Relaxed point defects in Cd2SeS (P213)

Each is one defect in a periodic cell, named by the atoms that it adds and removes. Nearby atoms may have rearranged, and its site needn't be the most stable one. Unless it was free, the lattice is the bulk crystal's, which may come from another functional.

Se in place of one Cd atom (Cd23S12Se13, charge +2), loosely relaxed in r2SCAN+rVV10:
48
Lattice="7.2832 0 -7.2832 0 7.2832 -7.2832 7.2832 7.2832 7.2832" pbc="T T T"
S 8.378 9.736 -10.285
Cd 6.127 8.147 -9.93
Cd 9.802 8.442 -8.454
Cd 8.297 4.657 -8.435
S 6.277 6.212 -8.312
S 9.805 4.637 -6.371
S 2.61 4.595 -6.294
Cd 4.713 6.046 -6.289
Se 8.295 8.413 -6.306
Se 1.223 8.369 -6.227
S 9.916 11.973 -6.194
Cd 11.991 13.489 -6.217
Cd 6.149 2.546 -6.093
Cd 6.057 9.785 -6.001
Cd 8.471 6.189 -4.887
Cd 2.587 2.523 -4.76
Cd 1.173 5.98 -4.768
S 4.699 1.02 -4.719
S 4.635 8.101 -4.685
Se 2.514 9.688 -4.668
Cd 9.841 9.839 -4.707
Se 13.506 11.922 -4.728
Se 6.299 4.706 -4.636
S 11.92 8.316 -4.637
S 1.069 2.585 -2.674
Se 2.572 6.208 -2.59
Se 9.779 6.193 -2.582
Cd 13.536 8.368 -2.622
Cd 6.172 8.464 -2.563
S 8.287 9.921 -2.643
Cd 4.788 4.795 -2.501
Cd 12.101 12.021 -2.515
Se 9.903 13.476 -2.499
Cd 12.09 4.953 -2.384
Cd 2.671 1.23 -1.289
Cd 9.813 8.484 -1.22
Se 4.895 2.59 -1.082
S 6.037 6.394 -0.997
Se 12.045 9.851 -1.029
Se 4.639 9.97 -1.047
Cd 8.306 11.95 -1.048
S 13.664 6.394 -0.911
Cd 8.255 5.379 -0.633
Se 8.349 8.255 1.011
Cd 4.592 6.212 1.137
Cd 6.129 9.679 1.12
Se 6.173 4.744 2.649
Cd 8.452 6.121 2.625

Se in place of one Cd atom (Cd23S12Se13, charge +1, atomic moments summing to 0.7 μB), loosely relaxed in r2SCAN+rVV10:
48
Lattice="7.2832 0 -7.2832 0 7.2832 -7.2832 7.2832 7.2832 7.2832" pbc="T T T"
Se 8.47 8.468 -13.284
Se 9.612 9.703 -11.598
S 8.151 9.779 -9.963
Cd 6.056 8.142 -9.908
Cd 8.382 4.734 -8.431
Cd 9.783 8.404 -8.407
S 6.28 6.188 -8.315
S 9.94 4.703 -6.459
S 2.628 4.606 -6.29
Cd 4.743 6.093 -6.253
Se 8.289 8.393 -6.272
Cd 11.994 13.478 -6.252
S 9.913 11.951 -6.213
Cd 6.092 2.537 -6.122
Cd 6.07 9.86 -6.053
Cd 8.513 6.093 -4.957
Cd 1.143 5.982 -4.804
S 4.776 8.159 -4.769
S 4.662 0.998 -4.73
Cd 2.57 2.533 -4.724
Se 6.3 4.669 -4.664
S 11.941 8.326 -4.665
Cd 9.847 9.819 -4.707
Se 13.482 11.918 -4.72
Se 2.595 6.27 -2.672
Cd 6.209 8.398 -2.671
S 1.073 2.589 -2.616
Se 9.809 6.167 -2.627
Cd 13.54 8.366 -2.649
S 8.305 9.919 -2.636
Cd 4.778 4.817 -2.523
Cd 12.065 12.035 -2.492
Se 9.9 13.548 -2.467
Cd 12.115 4.91 -2.444
Cd 9.784 8.427 -1.219
Cd 2.609 1.27 -1.112
Se 4.834 2.615 -1.095
S 6.149 6.351 -1.054
Se 12.012 9.82 -1.065
Se 4.662 9.906 -1.126
Cd 8.334 11.953 -1.053
Cd 8.285 5.102 -0.796
Se 8.345 8.286 1.018
Cd 4.64 6.257 1.057
Cd 6.114 9.708 1.075
Se 6.224 4.802 2.609
Cd 8.498 6.148 2.604
S 6.369 6.366 6.336

Cd in place of one S atom (Cd25S11Se12, charge +2), relaxed in r2SCAN+rVV10:
48
Lattice="7.2832 0 -7.2832 0 7.2832 -7.2832 7.2832 7.2832 7.2832" pbc="T T T"
Se 8.254 8.248 -13.585
S 8.31 9.885 -9.975
Cd 6.258 8.368 -9.807
Cd 9.784 8.516 -8.442
Cd 8.311 4.79 -8.289
S 6.213 6.263 -8.314
S 9.889 4.599 -6.288
Se 8.3 8.272 -6.281
S 9.766 11.883 -6.296
Cd 4.77 6.269 -6.191
Cd 6.109 2.567 -6.114
S 2.667 4.721 -6.149
Cd 6.151 9.779 -6.036
Cd 11.603 13.49 -5.845
Cd 8.512 6.106 -4.794
S 11.908 8.285 -4.794
Cd 9.838 9.79 -4.785
Cd 2.635 2.606 -4.675
Se 6.253 4.726 -4.659
Cd 1.132 6.115 -4.671
S 4.624 8.314 -4.658
Cd 2.605 9.876 -4.698
Se 13.457 11.981 -4.735
S 4.694 1.07 -4.613
Cd 13.511 8.933 -3.023
S 8.323 9.773 -2.71
S 1.133 2.712 -2.591
Se 9.967 6.112 -2.595
Cd 6.148 8.332 -2.572
Se 9.713 13.519 -2.556
Cd 4.786 4.81 -2.474
Se 2.59 6.257 -2.529
Cd 12.01 12.132 -2.457
Cd 5.072 12.345 -2.2
Cd 8.292 4.682 -1.158
Cd 9.75 8.275 -1.204
Cd 2.586 1.201 -1.138
Se 11.967 9.801 -1.074
Se 4.708 9.967 -1.106
Se 4.759 2.617 -1
S 6.271 6.274 -1.013
Cd 8.879 11.519 -1.044
Cd 6.752 13.922 -0.633
Cd 4.706 6.111 1.025
Cd 6.133 9.748 1.029
Se 8.393 8.382 1.073
Cd 8.311 6.112 2.44
Se 6.161 4.703 2.705

Cd in place of one S atom (Cd25S11Se12, charge -2), relaxed in r2SCAN+rVV10:
48
Lattice="7.2832 0 -7.2832 0 7.2832 -7.2832 7.2832 7.2832 7.2832" pbc="T T T"
S 8.296 9.927 -9.961
Cd 6.235 8.364 -9.836
Cd 9.728 8.456 -8.459
Cd 8.344 4.771 -8.331
S 6.263 6.272 -8.3
Cd 11.685 13.55 -6.368
S 2.725 4.634 -6.28
S 9.887 4.641 -6.284
Se 0.986 8.238 -6.334
Se 8.308 8.28 -6.255
Cd 4.723 6.206 -6.23
Cd 6.013 2.441 -6.118
Cd 6.143 9.766 -6.085
S 9.607 12.02 -6.094
S 11.997 8.489 -4.97
Cd 1.112 5.961 -4.835
Cd 8.474 6.1 -4.755
Cd 9.871 9.861 -4.786
Cd 2.688 2.654 -4.674
Se 6.242 4.67 -4.686
S 4.64 8.272 -4.69
Cd 2.585 9.838 -4.733
Se 13.336 12.088 -4.695
S 4.647 1.02 -4.538
S 1.134 2.799 -2.662
S 8.41 9.685 -2.694
Se 9.959 6.157 -2.596
Se 2.569 6.265 -2.629
Cd 6.253 8.321 -2.611
Cd 4.747 4.76 -2.491
Cd 12.064 12.033 -2.413
Se 9.793 13.276 -2.374
Cd 5.028 12.226 -2.174
Cd 2.474 1.117 -1.326
Se 12.196 9.697 -1.219
Cd 9.943 8.361 -1.099
Se 4.651 9.831 -1.141
Se 4.692 2.572 -0.999
Cd 8.363 4.725 -1.033
S 6.242 6.23 -1.049
Cd 8.078 11.633 -0.954
Cd 13.823 6.773 -0.766
Cd 6.325 10.035 0.924
Cd 4.709 6.258 1.067
Se 8.438 8.372 1.061
Se 6.081 4.645 2.654
Cd 8.196 6.289 2.797
Cd 6.478 8.231 4.191

Cd in place of one S atom (Cd25S11Se12, charge -1, atomic moments summing to 0.5 μB), relaxed in r2SCAN+rVV10:
48
Lattice="7.2832 0 -7.2832 0 7.2832 -7.2832 7.2832 7.2832 7.2832" pbc="T T T"
S 8.298 9.895 -9.98
Cd 6.234 8.36 -9.828
Cd 9.747 8.437 -8.483
Cd 8.29 4.746 -8.342
S 6.221 6.271 -8.306
S 9.886 4.639 -6.304
S 2.712 4.658 -6.274
Se 8.321 8.274 -6.272
Cd 11.692 13.602 -6.26
Cd 4.727 6.227 -6.199
S 9.747 11.901 -6.221
Cd 6.025 2.49 -6.113
Cd 6.167 9.774 -6.069
S 12.048 8.434 -4.95
Cd 1.112 5.985 -4.823
Cd 8.507 6.111 -4.758
Cd 9.903 9.792 -4.772
Cd 2.645 2.668 -4.683
Se 6.261 4.699 -4.673
S 4.642 8.304 -4.679
Se 13.321 12.105 -4.677
S 4.634 1.061 -4.541
Cd 13.567 8.389 -2.921
S 1.059 2.736 -2.67
S 8.427 9.665 -2.697
Se 10.018 6.129 -2.6
Se 2.558 6.217 -2.616
Cd 6.256 8.312 -2.608
Cd 4.765 4.766 -2.489
Cd 11.943 12.132 -2.43
Se 9.632 13.35 -2.401
Cd 5.104 12.202 -2.222
Cd 2.488 1.166 -1.28
Se 12.069 9.833 -1.155
Cd 8.372 4.689 -1.1
S 6.28 6.223 -1.054
Cd 9.912 8.309 -1.099
Se 4.663 9.827 -1.14
Se 4.704 2.582 -0.992
Cd 8.087 11.561 -0.921
Cd 13.894 6.7 -0.706
Cd 6.3 10.038 0.937
Se 0.966 0.97 0.961
Cd 4.714 6.218 1.026
Se 8.412 8.353 1.081
Cd 2.586 2.572 2.543
Se 6.173 4.705 2.636
Cd 8.375 6.168 2.575

Cd in place of one Se atom (Cd25S12Se11, charge -2), relaxed in r2SCAN+rVV10:
48
Lattice="7.2832 0 -7.2832 0 7.2832 -7.2832 7.2832 7.2832 7.2832" pbc="T T T"
Cd 8.302 8.271 -13.451
Cd 6.596 8.046 -10.348
S 8.408 9.975 -9.905
Cd 9.746 8.329 -8.482
S 6.209 6.221 -8.338
Cd 8.06 4.299 -8.041
Cd 4.293 6.502 -6.539
S 9.936 11.955 -6.317
Cd 6.265 2.834 -6.235
S 9.956 4.651 -6.194
Se 8.384 8.389 -6.2
Cd 6.073 9.712 -6.249
Cd 12.019 13.56 -6.173
S 2.41 4.73 -6.124
S 4.734 1.2 -4.887
Cd 8.344 6.105 -4.85
Se 5.947 5.059 -4.804
Cd 2.593 2.563 -4.734
Cd 9.936 9.91 -4.684
Se 13.422 11.837 -4.716
S 11.964 8.254 -4.639
S 4.632 8.374 -4.617
Cd 1.033 6.168 -4.411
Se 9.828 13.501 -2.677
S 1.181 2.463 -2.605
Se 9.84 6.207 -2.627
Cd 6.239 8.366 -2.609
Cd 13.565 8.445 -2.572
S 8.286 9.953 -2.648
Cd 4.837 4.776 -2.47
Cd 12.004 12.058 -2.528
Cd 12.127 4.858 -2.433
Se 2.501 5.913 -2.206
Se 5.066 2.434 -1.373
Cd 9.718 8.423 -1.216
Se 4.679 9.856 -1.065
Se 11.875 9.867 -1.09
Cd 2.767 1.115 -0.997
Cd 8.33 4.719 -1.044
S 6.28 6.297 -1.012
S 13.592 6.343 -0.974
Cd 8.378 12.02 -1.022
Se 8.35 8.305 1.028
Cd 4.712 6.21 1.056
Cd 6.122 9.673 1.115
Cd 8.414 6.072 2.434
Se 6.21 4.639 2.579
Cd 2.814 2.825 2.805

Cd in place of one Se atom (Cd25S12Se11, charge -1, atomic moments summing to 0.5 μB), relaxed in r2SCAN+rVV10:
48
Lattice="7.2832 0 -7.2832 0 7.2832 -7.2832 7.2832 7.2832 7.2832" pbc="T T T"
Cd 6.294 8.23 -9.985
S 8.307 9.891 -9.935
Cd 12.146 12.15 -9.662
Cd 9.739 8.393 -8.45
S 6.212 6.237 -8.331
Cd 8.088 4.202 -8.019
Cd 4.513 6.373 -6.413
S 9.931 11.955 -6.344
Cd 6.286 2.861 -6.244
S 9.964 4.621 -6.192
S 2.542 4.714 -6.2
Se 8.343 8.385 -6.193
Cd 12.01 13.534 -6.176
Cd 6.076 9.758 -6.083
Cd 8.403 6.102 -4.854
S 4.864 1.174 -4.839
Cd 2.697 2.556 -4.801
Cd 9.838 2.586 -4.675
Se 6.041 4.977 -4.664
Cd 9.902 9.923 -4.701
Se 13.543 11.942 -4.723
S 4.567 8.32 -4.629
S 11.957 8.311 -4.648
Cd 1.206 6.21 -4.533
S 1.185 2.481 -2.713
S 8.255 9.943 -2.672
Se 9.898 13.444 -2.72
Se 9.858 6.166 -2.619
Cd 6.201 8.348 -2.597
Cd 13.559 8.451 -2.596
Cd 12.093 12.004 -2.543
Cd 4.725 4.905 -2.428
Se 2.378 5.989 -2.209
Cd 9.705 8.407 -1.275
Cd 2.761 1.078 -1.212
Se 4.891 2.615 -1.135
Cd 8.293 4.692 -1.091
Se 11.87 9.841 -1.086
Cd 8.418 11.993 -1.058
S 6.27 6.307 -0.97
Se 4.687 9.866 -1.047
Cd 0.877 0.857 0.808
Se 8.385 8.345 1.004
Cd 4.707 6.214 1.115
Cd 6.153 9.729 1.144
Cd 8.433 6.117 2.394
Se 6.233 4.701 2.649
S 6.387 6.385 6.348

One Cd vacancy (Cd63S32Se32, charge -2), relaxed in r2SCAN+rVV10:
127
Lattice="14.5665 0 0 0 14.5665 0 0 0 14.5665" pbc="T T T"
S 2.602 4.688 1.043
S 9.932 4.665 0.996
S 9.906 11.948 1.039
S 2.635 11.963 1.034
Se 1.089 1.098 1.097
Se 8.312 1.088 1.053
Cd 11.979 6.259 1.1
Se 1.046 8.316 1.087
Se 8.373 8.322 1.081
Cd 6.164 9.763 1.148
Cd 11.973 13.536 1.066
Cd 4.721 13.554 1.053
Cd 13.428 2.513 1.199
Cd 6.15 2.663 1.247
Cd 4.739 6.167 1.2
Cd 13.418 9.78 1.169
Cd 8.338 6.022 2.438
Cd 1.195 13.438 2.512
Cd 8.454 13.447 2.493
S 11.955 1.034 2.639
S 4.681 1.05 2.6
Cd 2.634 2.645 2.637
Cd 9.866 2.592 2.575
Se 13.538 4.746 2.598
S 11.946 8.341 2.643
S 4.663 8.356 2.602
Cd 2.575 9.87 2.584
Cd 9.838 9.873 2.638
Se 6.239 12.005 2.562
Se 13.521 12.017 2.574
Cd 1.244 6.15 2.659
Se 6.146 4.711 2.838
Se 9.882 6.205 4.637
Cd 13.547 1.049 4.728
Cd 6.161 1.2 4.74
S 1.037 2.605 4.684
S 8.349 2.602 4.665
Se 2.83 6.14 4.708
Cd 13.506 8.328 4.734
S 0.992 9.934 4.661
S 8.231 9.894 4.673
Se 2.596 13.544 4.744
Se 9.881 13.502 4.718
Cd 12.107 4.793 4.826
Cd 6.125 8.245 4.756
Cd 4.822 12.105 4.793
Cd 12.102 12.059 4.805
Cd 2.423 8.331 6.016
Se 4.698 2.842 6.139
Cd 8.238 4.753 6.129
Cd 9.694 8.391 6.094
Cd 9.754 1.154 6.171
Cd 2.65 1.252 6.152
Se 11.999 2.564 6.243
Cd 1.19 4.738 6.169
S 6.195 6.201 6.2
Se 11.934 9.84 6.229
Se 4.621 9.882 6.203
Cd 8.317 11.979 6.209
S 6.27 13.596 6.25
S 13.589 6.253 6.279
Cd 1.097 11.985 6.256
S 13.552 13.526 6.276
S 9.885 4.673 8.238
Cd 4.75 6.131 8.243
Se 1.081 1.052 8.321
Cd 6.007 2.43 8.329
Cd 11.967 6.214 8.322
Se 1.073 8.378 8.322
S 2.638 11.949 8.341
S 9.9 11.953 8.302
Cd 4.724 13.51 8.328
Cd 11.972 13.529 8.345
Se 8.313 1.081 8.38
S 2.597 4.665 8.356
Se 8.344 8.353 8.36
Cd 6.073 9.703 8.387
Cd 13.398 9.762 8.432
Cd 13.44 2.495 8.459
Cd 8.375 6.082 9.705
Cd 9.861 2.642 9.843
Cd 1.147 6.169 9.763
Se 6.224 11.94 9.838
Cd 1.17 13.421 9.783
Cd 8.426 13.405 9.763
S 4.658 0.997 9.936
S 11.941 1.043 9.912
Cd 2.58 2.579 9.874
Se 6.196 4.626 9.881
Se 13.495 4.721 9.883
S 4.666 8.233 9.894
S 11.946 8.302 9.907
Cd 2.632 9.841 9.87
Cd 9.866 9.874 9.874
Se 13.504 11.994 9.862
Se 9.833 6.23 11.941
Cd 6.251 1.098 11.99
Cd 13.529 1.069 11.985
S 1.025 2.642 11.964
S 8.332 2.642 11.953
Se 2.562 6.245 12.004
Cd 6.209 8.315 11.977
Cd 13.524 8.342 11.982
S 1.036 9.909 11.95
S 8.294 9.906 11.954
Se 2.575 13.529 12.017
Se 9.857 13.51 11.995
Cd 4.791 4.826 12.107
Cd 12.055 4.811 12.103
Cd 4.804 12.104 12.058
Cd 12.087 12.092 12.089
Cd 2.506 1.207 13.438
Cd 9.775 1.176 13.425
Cd 9.756 8.433 13.406
Se 4.74 2.603 13.544
Se 12.007 2.582 13.526
Cd 8.323 4.73 13.508
Cd 2.491 8.457 13.451
Se 4.715 9.884 13.497
Se 11.987 9.864 13.506
Cd 1.064 11.981 13.533
Cd 8.339 11.978 13.525
S 6.271 13.556 13.527
Cd 1.05 4.73 13.55
S 6.249 6.276 13.593
S 13.522 6.277 13.557
S 13.549 13.555 13.553
